Relaxed point defects in MgGeSb2 (I-42d)

Each is one defect in a periodic cell, named by the atoms that it adds and removes. Nearby atoms may have rearranged, and its site needn't be the most stable one. Unless it was free, the lattice is the bulk crystal's, which may come from another functional.

Ni in place of one Ge atom (Ge11Mg12NiSb24, charge -2, atomic moments summing to 1.4 μB), loosely relaxed in r2SCAN+rVV10:
48
Lattice="-9.6144 3.2048 -6.0446 -3.2048 9.6144 6.0446 3.2048 9.6144 -6.0446" pbc="T T T"
Mg -6.399 12.793 -12.028
Mg -6.368 9.658 -9.002
Ge -3.253 12.731 -9.003
Mg -6.478 15.968 -8.967
Sb -8.023 7.881 -7.537
Sb -4.974 11.474 -7.416
Sb -7.894 14.142 -7.381
Ge -6.429 6.355 -6.058
Mg -3.314 9.65 -6.092
Mg -9.54 16.05 -6.134
Ge -0.03 12.794 -6.039
Mg -3.142 16.019 -5.951
Ni -6.407 12.832 -5.917
Sb -7.793 11.165 -4.727
Sb -5.028 14.446 -4.678
Sb -7.884 4.795 -4.459
Sb -4.945 7.961 -4.543
Sb 1.443 8.022 -4.46
Sb -1.528 11.2 -4.539
Sb -7.884 17.665 -4.52
Mg -9.53 12.733 -3.183
Ge -6.48 9.565 -3.088
Mg -3.268 12.914 -3.136
Ge -6.364 16.039 -3.068
Mg -3.202 6.38 -3.025
Ge 0.011 9.693 -2.956
Mg -3.217 19.241 -3.006
Sb -4.818 11.062 -1.616
Sb -8.022 14.547 -1.596
Sb -1.582 1.718 -1.486
Sb -4.817 4.654 -1.511
Sb -7.99 8.085 -1.471
Sb -1.607 8.135 -1.524
Sb -11.163 11.113 -1.511
Sb -1.632 14.575 -1.526
Sb -4.838 17.525 -1.476
Ge -3.197 9.652 -0.056
Mg -6.402 12.817 -0.088
Mg -0.055 6.378 0.049
Ge -9.576 9.613 0.004
Ge -3.216 16.054 0.022
Sb -4.634 8.072 1.526
Sb -8.113 11.248 1.501
Sb -1.684 11.237 1.453
Sb -4.677 14.387 1.5
Sb -1.764 4.769 1.554
Ge -3.193 6.434 3.038
Ge -3.176 12.792 3.007

Ni in place of one Ge atom (Ge11Mg12NiSb24), relaxed in r2SCAN+rVV10:
48
Lattice="-9.6144 3.2048 -6.0446 -3.2048 9.6144 6.0446 3.2048 9.6144 -6.0446" pbc="T T T"
Mg -6.439 9.613 -9.033
Mg -6.411 16.025 -8.982
Ge -3.328 12.792 -8.922
Sb -8.018 7.849 -7.514
Sb -5.088 11.444 -7.37
Sb -7.762 14.107 -7.391
Ge -6.403 6.345 -6.049
Mg -3.289 9.66 -6.006
Ge -0.003 12.764 -6.02
Ni -6.412 12.823 -5.812
Sb -7.783 11.088 -4.771
Sb -5.048 14.506 -4.716
Sb -7.898 17.669 -4.558
Sb -7.901 4.803 -4.47
Sb -4.925 7.943 -4.523
Sb 1.465 8.004 -4.537
Sb -1.459 11.183 -4.483
Mg -9.481 12.786 -3.244
Mg -3.279 12.881 -3.159
Ge -6.417 9.565 -3.054
Ge -6.4 16.077 -3.055
Mg -3.192 6.351 -2.987
Mg -3.23 19.264 -2.998
Ge 0.086 9.604 -2.924
Sb -11.12 11.136 -1.575
Sb -4.829 11.105 -1.569
Sb -7.997 14.532 -1.585
Sb -1.664 14.597 -1.575
Sb -1.567 1.711 -1.497
Sb -4.823 4.642 -1.452
Sb -1.597 8.125 -1.502
Sb -4.852 17.546 -1.482
Sb -7.987 8.132 -1.441
Ge -3.172 9.677 -0.058
Mg 0.068 12.856 -0.132
Mg -0.094 6.301 0.048
Ge -9.595 9.662 0.014
Mg -12.775 12.793 0.008
Mg -6.444 12.811 0.006
Ge -3.254 16.036 0.019
Mg -6.297 6.455 0.106
Sb -1.661 11.26 1.429
Sb -4.619 8.128 1.528
Sb -4.67 14.376 1.529
Sb -1.798 4.755 1.599
Sb -8.204 11.266 1.597
Ge -3.206 6.468 3.036
Ge -3.159 12.786 3.012

Ni in place of one Ge atom (Ge11Mg12NiSb24, charge +2), relaxed in r2SCAN+rVV10:
48
Lattice="-9.6144 3.2048 -6.0446 -3.2048 9.6144 6.0446 3.2048 9.6144 -6.0446" pbc="T T T"
Mg -6.41 9.579 -9.07
Ge -3.241 12.787 -9.031
Sb -8.005 7.905 -7.485
Sb -4.92 11.414 -7.483
Sb -7.866 14.17 -7.511
Mg -3.205 9.602 -6.068
Ni -6.413 12.784 -6.11
Ge -6.43 6.405 -5.995
Mg -9.6 9.684 -5.967
Mg -3.237 15.975 -6.006
Sb -1.452 11.201 -4.557
Sb -7.647 11.358 -4.594
Sb -5.168 14.258 -4.637
Sb -7.868 17.589 -4.573
Sb -7.903 4.773 -4.507
Sb -4.924 8.026 -4.528
Sb 1.486 8.004 -4.548
Mg -9.615 12.803 -3.082
Mg -3.213 12.809 -3.091
Mg -9.616 6.427 -3.022
Mg -3.215 6.402 -2.978
Ge -6.359 9.621 -2.982
Ge 0.043 9.598 -2.994
Ge -6.436 15.991 -3.019
Ge -0.023 16.007 -3.024
Sb -11.209 11.077 -1.552
Sb -1.592 1.732 -1.53
Sb -4.845 4.647 -1.483
Sb -8.024 8.16 -1.509
Sb -1.593 8.167 -1.488
Sb -4.792 11.117 -1.484
Sb -8.061 14.544 -1.517
Sb -1.661 14.554 -1.546
Sb -4.805 17.47 -1.548
Mg 0.019 12.81 -0.076
Ge -3.187 3.188 -0.013
Ge -9.624 9.635 -0.003
Ge -3.194 9.634 0.022
Mg -6.433 12.844 0.008
Ge -3.233 16.025 0.032
Sb -1.752 4.818 1.515
Sb -4.681 8.014 1.503
Sb -8.163 11.221 1.516
Sb -1.717 11.257 1.501
Sb -4.687 14.423 1.543
Mg -6.415 9.627 3.003
Ge -3.191 12.853 3.053
Mg -3.202 9.611 6.018

Ni in place of one Ge atom (Ge11Mg12NiSb24, charge -4), relaxed in r2SCAN+rVV10:
48
Lattice="-9.6144 3.2048 -6.0446 -3.2048 9.6144 6.0446 3.2048 9.6144 -6.0446" pbc="T T T"
Mg -6.385 12.793 -11.967
Mg -6.329 9.687 -8.964
Ge -3.156 12.662 -9.029
Mg -6.506 15.891 -8.887
Sb -8.058 7.935 -7.54
Sb -4.961 11.55 -7.446
Sb -8.063 14.229 -7.28
Mg -3.375 9.708 -6.13
Ni -6.447 12.903 -6.066
Ge -6.495 6.383 -6.039
Ge -0.029 12.819 -6.007
Mg -3.218 15.915 -5.886
Sb -7.763 11.313 -4.774
Sb -4.973 7.987 -4.561
Sb -5.088 14.291 -4.627
Sb -1.585 11.235 -4.549
Sb -7.853 17.678 -4.469
Sb -7.851 4.77 -4.397
Sb 1.431 8.059 -4.383
Mg -9.526 12.732 -3.167
Mg -3.238 6.383 -3.067
Ge -6.555 9.586 -3.132
Mg -3.235 12.955 -3.071
Ge -6.323 16.014 -3.048
Mg -3.161 19.209 -2.99
Ge -0.041 9.767 -2.943
Sb -4.818 11.04 -1.677
Sb -1.651 8.136 -1.564
Sb -8.069 14.596 -1.584
Sb -4.806 4.667 -1.506
Sb -7.981 8.029 -1.454
Sb -11.137 11.124 -1.463
Sb -1.638 14.642 -1.478
Sb -1.579 1.722 -1.441
Sb -4.853 17.577 -1.446
Mg -6.376 12.837 -0.192
Ge -3.231 9.645 -0.063
Ge -9.533 9.587 0.02
Mg -0.006 12.933 -0.002
Mg -0.048 6.485 0.06
Ge -3.222 16.129 0.051
Sb -7.981 11.218 1.444
Sb -4.633 8.005 1.52
Sb -1.706 11.226 1.481
Sb -4.683 14.389 1.469
Sb -1.696 4.775 1.566
Ge -3.201 12.792 3.019
Ge -3.147 6.43 3.059

Ni in place of one Ge atom (Ge11Mg12NiSb24, charge -3, atomic moments summing to 0.7 μB), relaxed in r2SCAN+rVV10:
48
Lattice="-9.6144 3.2048 -6.0446 -3.2048 9.6144 6.0446 3.2048 9.6144 -6.0446" pbc="T T T"
Mg -6.387 12.804 -11.975
Mg -6.356 9.649 -9.001
Ge -3.183 12.695 -9.043
Mg -6.491 15.943 -8.935
Sb -8.062 7.922 -7.545
Sb -5.004 11.541 -7.493
Sb -7.935 14.181 -7.327
Ge -6.479 6.395 -6.051
Mg -3.386 9.73 -6.106
Mg -9.566 16.068 -6.065
Ni -6.398 12.843 -5.972
Ge -0.028 12.818 -6.021
Mg -3.185 15.961 -5.904
Sb -7.789 11.243 -4.723
Sb -4.98 8.005 -4.551
Sb -5.08 14.4 -4.633
Sb -1.549 11.231 -4.537
Sb -7.857 17.664 -4.487
Sb -7.854 4.802 -4.427
Sb 1.435 8.043 -4.415
Mg -9.551 12.729 -3.165
Mg -3.238 6.401 -3.053
Ge -6.536 9.587 -3.087
Mg -3.255 12.956 -3.111
Ge -6.345 16.04 -3.02
Mg -3.184 19.222 -2.982
Ge -0.003 9.741 -2.941
Sb -4.811 11.055 -1.655
Sb -8.072 14.587 -1.585
Sb -4.818 4.665 -1.508
Sb -7.982 8.051 -1.454
Sb -1.629 8.142 -1.549
Sb -11.154 11.119 -1.462
Sb -1.63 14.598 -1.48
Sb -1.578 1.723 -1.449
Sb -4.86 17.579 -1.428
Mg -6.386 12.84 -0.164
Ge -3.228 9.639 -0.06
Ge -9.546 9.597 0.02
Ge -3.223 16.099 0.044
Mg -0.055 6.448 0.063
Sb -4.637 8.028 1.539
Sb -8.015 11.227 1.459
Sb -1.719 11.225 1.472
Sb -4.696 14.398 1.484
Sb -1.731 4.783 1.562
Ge -3.206 12.795 3.012
Ge -3.168 6.429 3.069

Ni in place of one Ge atom (Ge11Mg12NiSb24, charge -1, atomic moments summing to 0.7 μB), relaxed in r2SCAN+rVV10:
48
Lattice="-9.6144 3.2048 -6.0446 -3.2048 9.6144 6.0446 3.2048 9.6144 -6.0446" pbc="T T T"
Mg -6.435 9.601 -9.069
Ge -3.324 12.775 -8.997
Mg -6.435 16.04 -9.027
Sb -8.034 7.872 -7.53
Sb -5.099 11.467 -7.455
Sb -7.75 14.117 -7.448
Ge -6.409 6.371 -6.067
Ge -0.024 12.795 -6.052
Mg -9.514 16.001 -6.132
Mg -3.33 9.704 -6.042
Mg -9.592 22.411 -6.032
Ni -6.399 12.83 -5.874
Mg -3.126 16.018 -5.929
Sb -7.757 11.125 -4.725
Sb -5.041 14.467 -4.668
Sb -7.9 4.824 -4.507
Sb -4.944 7.982 -4.534
Sb 1.449 8.008 -4.529
Sb -1.486 11.212 -4.516
Sb -7.875 17.632 -4.532
Mg -9.499 12.739 -3.196
Mg -3.274 12.896 -3.128
Mg -3.198 6.384 -3.015
Ge -6.464 9.561 -3.033
Ge 0.067 9.654 -2.965
Ge -6.361 16.053 -3.03
Ge -0.006 16.051 -2.998
Mg -3.234 19.251 -3.009
Sb -4.816 11.071 -1.576
Sb -8.011 14.543 -1.587
Sb -1.584 1.719 -1.507
Sb -4.839 4.652 -1.51
Sb -1.586 8.141 -1.522
Sb -11.146 11.11 -1.541
Sb -1.634 14.556 -1.525
Sb -4.85 17.557 -1.454
Sb -7.983 8.085 -1.438
Ge -9.592 9.617 0.007
Ge -3.184 9.646 -0.046
Mg -6.431 12.807 -0.042
Ge -3.244 16.033 0.014
Mg -0.053 6.372 0.055
Sb -1.791 4.789 1.543
Sb -4.636 8.084 1.535
Sb -1.673 11.226 1.455
Sb -8.176 11.251 1.543
Sb -4.684 14.378 1.512
Ge -3.17 12.789 3.003

Ni in place of one Ge atom (Ge11Mg12NiSb24, charge +1, atomic moments summing to 0.6 μB), relaxed in r2SCAN+rVV10:
48
Lattice="-9.6144 3.2048 -6.0446 -3.2048 9.6144 6.0446 3.2048 9.6144 -6.0446" pbc="T T T"
Mg -6.434 9.555 -9.088
Ge -3.304 12.78 -8.986
Mg -6.415 16.04 -9.019
Sb -8.016 7.883 -7.488
Sb -5.027 11.394 -7.462
Sb -7.832 14.113 -7.475
Ge -6.414 6.38 -6.017
Mg -3.256 9.634 -6.046
Ni -6.407 12.797 -5.989
Ge 0.005 12.778 -6.046
Mg -3.168 16.015 -5.956
Sb -7.722 11.212 -4.678
Sb -5.118 14.376 -4.668
Sb 1.476 7.987 -4.56
Sb -7.874 17.61 -4.588
Sb -7.914 4.791 -4.493
Sb -4.916 7.983 -4.518
Sb -1.455 11.185 -4.529
Mg -9.538 12.807 -3.151
Mg -3.223 12.861 -3.134
Mg -3.215 6.367 -2.967
Ge -6.372 9.6 -3.015
Ge 0.058 9.577 -2.985
Ge -6.402 16.044 -3.036
Sb -11.164 11.115 -1.571
Sb -1.659 14.586 -1.557
Sb -1.579 1.725 -1.525
Sb -4.856 4.629 -1.464
Sb -1.601 8.146 -1.496
Sb -7.999 8.151 -1.474
Sb -4.804 11.135 -1.53
Sb -8.017 14.548 -1.544
Sb -4.824 17.525 -1.517
Mg 0.044 12.823 -0.125
Ge -9.614 9.649 -0.006
Ge -3.176 9.673 -0.024
Mg -12.803 12.806 -0.016
Mg -6.442 12.832 0.018
Ge -3.259 16.029 0.019
Mg -0.048 6.395 0.075
Sb -4.646 8.08 1.499
Sb -1.679 11.264 1.468
Sb -4.683 14.401 1.546
Sb -1.785 4.785 1.559
Sb -8.193 11.239 1.553
Ge -3.221 6.442 3.024
Mg -6.419 9.642 3.01
Ge -3.166 12.827 3.033
